Relaxed structures from a DFT study of the reaction O-H* + AlMe2(OiPr) → O-AlMe(OiPr)* + CH4 (first ligand exchange) on hydroxylated hexagonal La2O3(0001), with 10.0 OH per nm²

They can include metastable forms and reference structures, such as a clean host or a free molecule. Learned potentials proposed many of the starting structures, and made any amorphous part.

A slab (AlC4H21La36O61), relaxed in r2SCAN+rVV10 with the first 45 atoms held:
123
Lattice="11.7859 0 0 -5.893 10.2069 0 0 0 30" pbc="T T F"
O 1.963 1.134 6
O 5.891 1.134 6
O 9.82 1.134 6
O -0.001 4.536 6
O 3.927 4.536 6
O 7.856 4.536 6
O -1.966 7.938 6
O 1.963 7.938 6
O 5.891 7.938 6
La -0.001 2.267 6.603
La 3.928 2.267 6.603
La 7.856 2.267 6.603
La -1.965 5.67 6.603
La 1.963 5.67 6.603
La 5.892 5.67 6.603
La -3.93 9.072 6.603
La -0.001 9.072 6.603
La 3.928 9.072 6.603
O 3.926 0 8.106
O 7.855 0 8.106
O 11.784 0 8.106
O 1.962 3.402 8.106
O 5.891 3.402 8.106
O 9.82 3.402 8.106
O -0.002 6.805 8.106
O 3.926 6.805 8.106
O 7.855 6.805 8.106
La 1.96 1.131 9.585
La 5.888 1.131 9.585
La 9.817 1.131 9.585
La -0.005 4.533 9.585
La 3.924 4.533 9.585
La 7.853 4.533 9.585
La -1.969 7.936 9.585
La 1.96 7.936 9.585
La 5.888 7.936 9.585
O -0.004 2.265 10.241
O 3.924 2.265 10.241
O 7.853 2.265 10.241
O -1.968 5.668 10.241
O 1.96 5.668 10.241
O 5.889 5.668 10.241
O -3.933 9.07 10.241
O -0.004 9.07 10.241
O 3.924 9.07 10.241
O 5.904 1.046 12.032
O 1.879 1.18 12.04
O 9.891 1.155 12.046
O 5.892 7.924 11.97
O 3.995 4.589 12.07
O 7.82 4.582 12.104
O -1.958 7.903 12.117
O 1.903 7.879 12.117
O -0.016 4.559 12.273
La -0.018 9.06 12.644
La 3.913 2.235 12.671
La 7.887 2.228 12.669
La 2.048 5.629 12.747
La 5.895 5.768 12.734
La 3.952 9.07 12.75
La -0.002 2.244 12.819
La -2.049 5.655 12.783
La -3.995 9.115 12.752
O 5.93 2.86 14.124
O 5.727 9.838 14.246
O 9.293 3.174 14.348
O 2.589 3.285 14.329
O 4.009 7.133 14.325
O 8.123 0.132 14.425
O 3.665 0.295 14.359
O -4.036 7.343 14.356
H 5.908 3.695 14.657
O -0.058 8.647 14.988
O 1.627 5.868 15.116
O -1.763 5.798 15.183
O 5.956 5.223 15.255
O 0.118 2.323 15.356
La 5.882 0.808 15.593
La 9.856 1.287 15.732
La 5.888 7.838 15.737
La 3.718 4.762 15.791
La 2.221 1.442 15.904
La 8.098 4.558 15.92
La 1.97 7.994 15.909
La -2.097 8.019 15.981
La -0.009 4.596 16.163
O 4.409 2.553 16.61
O 7.619 2.195 16.707
O -4.355 9.471 16.812
O 3.985 9.407 16.931
O 7.893 6.619 17.275
O 3.848 6.689 17.331
O -0.036 6.888 17.291
O -1.511 9.98 17.303
O -1.813 3.518 17.392
O 1.934 3.663 17.377
H 4.628 2.292 17.517
H 7.271 2.127 17.614
H 4.036 8.806 17.682
H -4.001 9.346 17.7
O 1.134 9.642 17.732
H 1.939 10.085 18.02
H 7.85 6.656 18.235
H 0.02 7.096 18.228
H 9.659 3.265 18.263
H 2.225 3.61 18.291
H 3.801 6.502 18.273
H 5.697 4.115 18.407
Al -0.4 10.041 18.639
O 5.907 1.547 18.955
C 6.007 3.885 19.431
H 7.102 3.875 19.463
C 5.47 2.524 19.869
H 4.364 2.577 19.861
H -1.093 7.917 19.967
H 5.656 4.684 20.088
C -0.792 8.94 20.223
H -1.623 9.356 20.804
H 0.055 8.858 20.911
H 7.008 2.14 21.321
C 5.917 2.189 21.285
H 5.521 1.221 21.593
H 5.578 2.945 21.997
